Relaxed structures from a DFT study of P substituting for Al at the Σ3 (112)[1-10] symmetric tilt grain boundary in L12 Al3Sc

They can include metastable forms and reference structures, such as a clean host or a free molecule. Learned potentials proposed many of the starting structures, and made any amorphous part.

A bicrystal and its third vector (Al179PSc60), relaxed in r2SCAN:
240
Lattice="11.5587 7.0782 -0.006 -11.5587 7.0782 0.0048 -0.0119 -0.0022 25.5676" pbc="T T T"
Sc 0.001 2.247 0.122
Sc 0.002 9.324 0.124
Al -7.165 4.613 0.361
Al -4.392 4.613 0.362
Al 4.394 4.611 0.355
Al 7.166 4.61 0.354
Al -1.48 4.699 0.423
Al 1.483 4.699 0.416
Al -1.481 11.777 0.42
Al 1.484 11.777 0.415
Sc -2.955 2.211 0.861
Sc 2.958 2.212 0.859
Al -5.778 9.197 0.872
Al 5.781 9.198 0.864
Sc -2.956 9.29 0.861
Sc 2.957 9.289 0.856
Al -10.168 7.022 1.83
Al -1.389 7.023 1.833
Al 1.39 7.022 1.825
Al 10.17 7.023 1.822
Al -7.181 6.944 1.867
Al -4.373 6.943 1.869
Al 4.375 6.942 1.859
Al 7.183 6.943 1.857
Al 2.901 4.569 2.745
Al -2.898 11.648 2.745
Al 2.9 11.648 2.742
Sc -5.778 4.562 2.78
Al -2.898 4.573 2.752
Sc 0.002 4.614 2.779
Sc 5.78 4.56 2.773
Sc 0.001 11.69 2.775
Al -1.424 2.221 3.411
Al 1.427 2.221 3.408
Al -1.425 9.299 3.414
Al 1.425 9.298 3.406
Al -7.222 9.28 3.476
Al -4.334 9.279 3.477
Al 4.335 9.279 3.466
Al 7.224 9.279 3.465
Al 5.779 6.96 4.349
Sc 8.674 6.964 4.347
Al 0 14.06 4.345
Sc -8.672 6.965 4.357
Al -5.777 6.963 4.36
Sc -2.883 6.968 4.367
Al 0.001 6.981 4.352
Sc 2.883 6.964 4.353
Al -7.223 4.608 5.228
Al -4.331 4.61 5.233
Al -1.446 4.622 5.228
Al 1.447 4.62 5.221
Al 4.334 4.605 5.225
Al 7.226 4.605 5.22
Al -1.445 11.696 5.216
Al 1.449 11.694 5.211
Al -2.883 2.253 5.983
Sc 0 2.257 5.968
Al 2.885 2.251 5.981
Sc -5.773 9.313 6.011
Al -2.88 9.326 6
Sc -0.002 9.334 5.972
Al 2.882 9.327 5.979
Sc 5.779 9.312 5.991
Al 7.229 6.951 6.849
Al 4.328 6.945 6.854
Al -10.116 6.964 6.862
Al -7.227 6.951 6.861
Al -4.322 6.956 6.872
Al -1.442 6.969 6.88
Al 1.44 6.963 6.867
Al 10.116 6.966 6.852
Al -0.002 4.615 7.746
Al 5.782 4.584 7.747
Sc -2.895 11.684 7.736
Al -0.001 11.692 7.726
Sc 2.896 11.681 7.745
Al -5.779 4.587 7.752
Sc -2.894 4.611 7.769
Sc 2.893 4.601 7.761
Al -1.439 2.239 8.467
Al 1.431 2.24 8.463
Al -7.228 9.292 8.472
Al -4.31 9.303 8.514
Al -1.441 9.328 8.5
Al 1.43 9.321 8.468
Al 4.332 9.288 8.454
Al 7.23 9.288 8.456
Sc -5.78 6.942 9.336
Sc 5.782 6.935 9.332
Al -8.658 6.948 9.372
Al 2.903 6.947 9.372
Al 8.657 6.94 9.362
Al -2.905 6.975 9.403
Sc -0.005 6.983 9.411
Sc 0 14.06 9.382
Al -1.461 11.761 10.274
Al 1.499 11.765 10.335
Al -1.498 4.676 10.367
Al 1.49 4.686 10.367
Al 4.359 4.649 10.492
Al 7.217 4.638 10.457
Al -7.197 4.652 10.466
Al -4.353 4.66 10.497
Sc -2.889 2.253 10.839
Sc 2.869 2.262 10.833
Sc 2.891 9.346 10.824
Al -0.009 2.339 10.929
Al -5.781 9.311 10.886
Al 5.781 9.316 10.871
Sc -2.821 9.376 10.97
Al 0.03 9.41 10.95
Al -10.024 7.004 11.898
Al -7.224 6.975 11.901
Al -4.355 6.985 11.907
Al -1.55 6.989 11.886
Al 1.56 7.023 11.9
Al 4.35 6.98 11.9
Al 7.208 6.964 11.903
Al 9.995 6.992 11.888
Sc -0.041 11.806 12.845
Sc -0.013 4.833 12.919
Al -7.2 9.529 13.145
Al 4.399 9.539 13.137
Al 7.163 9.528 13.137
Al -1.491 2.356 13.203
Al 1.462 2.365 13.199
Al 1.574 9.426 13.195
Al -4.494 9.521 13.173
P -1.475 9.529 13.221
Sc -2.966 4.872 13.636
Sc 2.945 4.855 13.638
Al -5.794 4.951 13.644
Sc 2.932 11.923 13.638
Al 5.771 4.951 13.658
Sc -2.945 11.856 13.666
Al -10.195 7.112 14.6
Al -1.425 7.145 14.589
Al 1.368 7.117 14.604
Al 10.145 7.096 14.598
Al -7.208 7.2 14.645
Al -4.398 7.205 14.647
Al 4.362 7.206 14.642
Al 7.18 7.191 14.639
Al -2.912 2.501 15.528
Al 2.875 2.5 15.525
Sc -0.065 9.549 15.459
Al -2.951 9.567 15.527
Al 2.883 9.58 15.537
Sc -0.018 2.445 15.556
Sc -5.811 9.587 15.572
Sc 5.772 9.587 15.556
Al -1.44 4.849 16.185
Al -4.349 4.87 16.25
Al 1.402 4.852 16.181
Al -1.468 11.921 16.235
Al 1.393 11.912 16.188
Al -7.24 4.867 16.251
Al 4.312 4.871 16.252
Al 7.198 4.867 16.257
Al -0.024 0.08 17.126
Sc -8.699 7.177 17.129
Al -5.801 7.186 17.137
Sc -2.899 7.189 17.118
Al -0.022 7.185 17.106
Sc 2.863 7.182 17.13
Al 5.76 7.185 17.129
Sc 8.653 7.185 17.132
Al 1.421 2.446 17.998
Al -1.464 2.451 18.001
Al -7.251 9.537 18.014
Al -4.353 9.542 18.009
Al -1.459 9.528 17.989
Al 1.411 9.53 17.969
Al 4.313 9.539 18.001
Al 7.208 9.539 18.003
Sc -0.021 4.821 18.742
Sc -5.798 4.834 18.775
Al -2.902 4.822 18.76
Al 2.859 4.82 18.759
Sc 5.755 4.835 18.777
Al -2.905 11.897 18.767
Sc -0.021 11.891 18.756
Al 2.86 11.895 18.755
Al -10.14 7.186 19.643
Al -7.253 7.196 19.634
Al -4.348 7.199 19.632
Al -1.461 7.19 19.637
Al 1.415 7.19 19.632
Al 4.304 7.199 19.629
Al 7.208 7.198 19.632
Al 10.097 7.186 19.641
Sc -2.914 2.466 20.539
Al -0.022 2.457 20.516
Sc 2.87 2.465 20.535
Sc -2.914 9.544 20.543
Al -0.024 9.532 20.508
Sc 2.869 9.544 20.529
Al -5.802 9.56 20.53
Al 5.757 9.562 20.525
Al -1.454 4.831 21.249
Al 1.409 4.831 21.244
Al -7.25 4.853 21.243
Al -4.351 4.855 21.243
Al 4.306 4.854 21.24
Al 7.204 4.852 21.242
Al 1.411 11.905 21.245
Al -1.455 11.907 21.251
Sc -5.801 7.203 22.11
Al 2.879 7.197 22.15
Sc 5.756 7.203 22.105
Sc -0.022 0.092 22.172
Al -8.678 7.196 22.156
Al -2.924 7.195 22.156
Sc -0.022 7.173 22.168
Al 8.634 7.196 22.151
Al -1.517 2.378 23.145
Al 1.472 2.378 23.139
Al -1.516 9.456 23.145
Al 1.474 9.456 23.14
Al 4.339 9.491 23.245
Al 7.176 9.489 23.249
Al -7.222 9.49 23.255
Al -4.382 9.489 23.261
Sc -2.906 4.796 23.621
Sc 2.86 4.797 23.616
Sc -2.906 11.875 23.62
Sc 2.861 11.875 23.614
Al -0.022 4.728 23.712
Al -5.802 4.828 23.662
Al 5.756 4.829 23.656
Al -0.023 11.805 23.714
Al -10.022 7.119 24.681
Al -1.581 7.119 24.681
Al 1.537 7.118 24.676
Al 9.978 7.118 24.675
Al -7.231 7.163 24.682
Al -4.372 7.162 24.684
Al 4.327 7.164 24.675
Al 7.187 7.163 24.676

A bicrystal and its third vector (Al89PSc30), relaxed in r2SCAN:
120
Lattice="11.5587 0 -0.0117 0 7.0782 -0.001 -0.0258 -0.0038 25.5632" pbc="T T T"
Sc 0 2.248 0.13
Al 4.39 4.62 0.358
Al 7.165 4.617 0.358
Al 1.481 4.701 0.417
Al 10.076 4.702 0.417
Al 5.779 2.131 0.872
Sc 2.956 2.218 0.856
Sc 8.599 2.218 0.853
Al 1.386 7.028 1.825
Al 10.166 7.029 1.826
Al 4.374 6.951 1.862
Al 7.181 6.952 1.862
Al 2.898 4.578 2.745
Al 8.657 4.582 2.744
Sc -0.002 4.618 2.779
Sc 5.778 4.57 2.777
Al 1.422 2.225 3.405
Al 10.13 2.227 3.406
Al 4.332 2.209 3.471
Al 7.22 2.209 3.471
Al -0.004 6.988 4.351
Sc 2.881 6.972 4.355
Al 5.777 6.972 4.355
Sc 8.671 6.977 4.36
Al 1.446 4.625 5.216
Al 4.333 4.615 5.226
Al 7.223 4.617 5.227
Al 10.109 4.629 5.218
Sc 5.78 2.244 6.005
Sc -0.007 2.264 5.973
Al 2.88 2.257 5.982
Al 8.673 2.258 5.997
Al 1.436 6.972 6.862
Al 4.329 6.955 6.858
Al 7.228 6.966 6.865
Al 10.11 6.98 6.866
Al -0.007 4.624 7.736
Sc 8.658 4.62 7.742
Sc 2.893 4.607 7.753
Al 5.777 4.592 7.752
Al 4.33 2.218 8.465
Al 7.244 2.228 8.509
Al 1.423 2.251 8.468
Al 10.108 2.256 8.496
Sc 5.776 6.94 9.337
Sc -0.009 6.995 9.398
Al 2.898 6.951 9.366
Al 8.649 6.972 9.388
Al 1.489 4.688 10.341
Al 10.092 4.674 10.271
Al 7.22 4.647 10.479
Al 4.356 4.65 10.485
Sc 2.873 2.263 10.824
Al 5.776 2.237 10.879
Al 0.018 2.332 10.95
Sc 8.728 2.285 10.967
Al 9.998 6.95 11.87
Al 1.533 7.002 11.897
Al 4.33 6.98 11.901
Al 7.2 6.97 11.913
Sc 11.504 4.737 12.848
Al 4.362 2.452 13.138
Al 1.549 2.338 13.193
Al 7.061 2.435 13.168
P 10.073 2.44 13.21
Sc 2.917 4.841 13.629
Sc 8.598 4.794 13.649
Al 5.753 4.948 13.654
Al 1.338 0.022 14.588
Al 10.11 0.036 14.573
Al 4.333 0.123 14.637
Al 7.152 0.112 14.638
Sc 11.471 2.459 15.442
Al 2.856 2.499 15.534
Al 8.589 2.487 15.516
Sc 5.735 2.508 15.568
Al 1.368 4.837 16.177
Al 10.074 4.843 16.215
Al 4.292 4.869 16.244
Al 7.177 4.868 16.25
Sc 2.834 0.097 17.121
Al 5.734 0.104 17.129
Sc 8.634 0.11 17.112
Al 11.508 0.099 17.09
Al 1.383 2.446 17.967
Al 10.077 2.448 17.978
Al 4.283 2.456 18.003
Al 7.182 2.46 18.002
Al 2.831 4.816 18.75
Sc 11.511 4.819 18.731
Sc 5.729 4.832 18.769
Al 8.629 4.819 18.753
Al 1.388 0.112 19.625
Al 4.277 0.118 19.623
Al 7.183 0.12 19.624
Al 10.071 0.111 19.629
Sc 2.842 2.465 20.526
Al 5.73 2.481 20.525
Sc 8.618 2.464 20.532
Al 11.508 2.454 20.492
Al 1.38 4.826 21.24
Al 10.076 4.828 21.241
Al 4.28 4.851 21.236
Al 7.176 4.851 21.237
Al 2.852 0.118 22.146
Sc 5.729 0.123 22.1
Al 8.605 0.116 22.146
Sc 11.509 0.093 22.15
Al 1.444 2.378 23.138
Al 10.012 2.377 23.138
Al 4.31 2.413 23.241
Al 7.147 2.412 23.246
Sc 2.831 4.796 23.612
Sc 8.622 4.796 23.612
Al 11.506 4.73 23.697
Al 5.727 4.828 23.653
Al 1.508 0.041 24.672
Al 9.947 0.041 24.671
Al 4.297 0.086 24.673
Al 7.158 0.086 24.674
